Relaxed crystal structures

Cu3S2 (Pn-3m), relaxed in r2SCAN:
{"group": "Pn-3m", "origin": 2, "cell": {"a": 5.387}, "sites": [["Cu", "6d", 0.25, 0.75, 0.75], ["S", "4b", 0, 0, 0]]}

Cu3S2 (P-421m), relaxed in r2SCAN:
{"group": "P-42_1m", "cell": {"a": 6.163, "c": 4.029}, "sites": [["Cu", "2a", 0, 0, 0], ["Cu", "4e", 0.1466, 0.6466, 0.7368], ["S", "4e", 0.2759, 0.7759, 0.2472]]}

Cu3S2 (P63/mmc), relaxed in r2SCAN:
{"group": "P6_3/mmc", "cell": {"a": 3.807, "c": 12.73}, "sites": [["Cu", "2b", 0, 0, 0.25], ["Cu", "4f", "1/3", "2/3", 0.0675], ["S", "2a", 0, 0, 0], ["S", "2c", "1/3", "2/3", 0.25]]}

AgCu5S4 (P-4), relaxed in r2SCAN:
{"group": "P-4", "cell": {"a": 6.403, "c": 3.925}, "sites": [["Ag", "1a", 0, 0, 0], ["Cu", "1c", 0.5, 0.5, 0], ["Cu", "4h", 0.1458, 0.642, 0.7391], ["S", "4h", 0.2936, 0.7724, 0.2541]]}

Cu5AuS4 (P-4), relaxed in r2SCAN:
{"group": "P-4", "cell": {"a": 6.308, "c": 4.053}, "sites": [["Au", "1a", 0, 0, 0], ["Cu", "1c", 0.5, 0.5, 0], ["Cu", "4h", 0.1466, 0.6465, 0.7394], ["S", "4h", 0.2913, 0.7683, 0.259]]}

AgCu2S2 (P-421m), relaxed in PBEsol:
{"group": "P-42_1m", "cell": {"a": 6.531, "c": 3.806}, "sites": [["Ag", "2a", 0, 0, 0], ["Cu", "4e", 0.1434, 0.6434, 0.7469], ["S", "4e", 0.2912, 0.7912, 0.2685]]}

Cu3S2 (P-421m), relaxed in PBEsol:
{"group": "P-42_1m", "cell": {"a": 6.084, "c": 4.014}, "sites": [["Cu", "2a", 0, 0, 0], ["Cu", "4e", 0.1469, 0.6469, 0.7397], ["S", "4e", 0.2751, 0.7751, 0.2512]]}

AgCu5S4 (Cm), relaxed in r2SCAN:
{"group": "Cm", "cell": {"a": 8.926, "b": 8.766, "c": 4.148, "beta": 92.26}, "sites": [["Ag", "2a", 0.16, 0, 0.737], ["Cu", "2a", 0.8654, 0, 0.8226], ["Cu", "4b", 0.0252, 0.3519, 0.3399], ["Cu", "4b", 0.2645, 0.252, 0.0708], ["S", "2a", 0.3112, 0, 0.2744], ["S", "2a", 0.7448, 0, 0.3199], ["S", "4b", 1.0038, 0.2345, 0.8308]]}
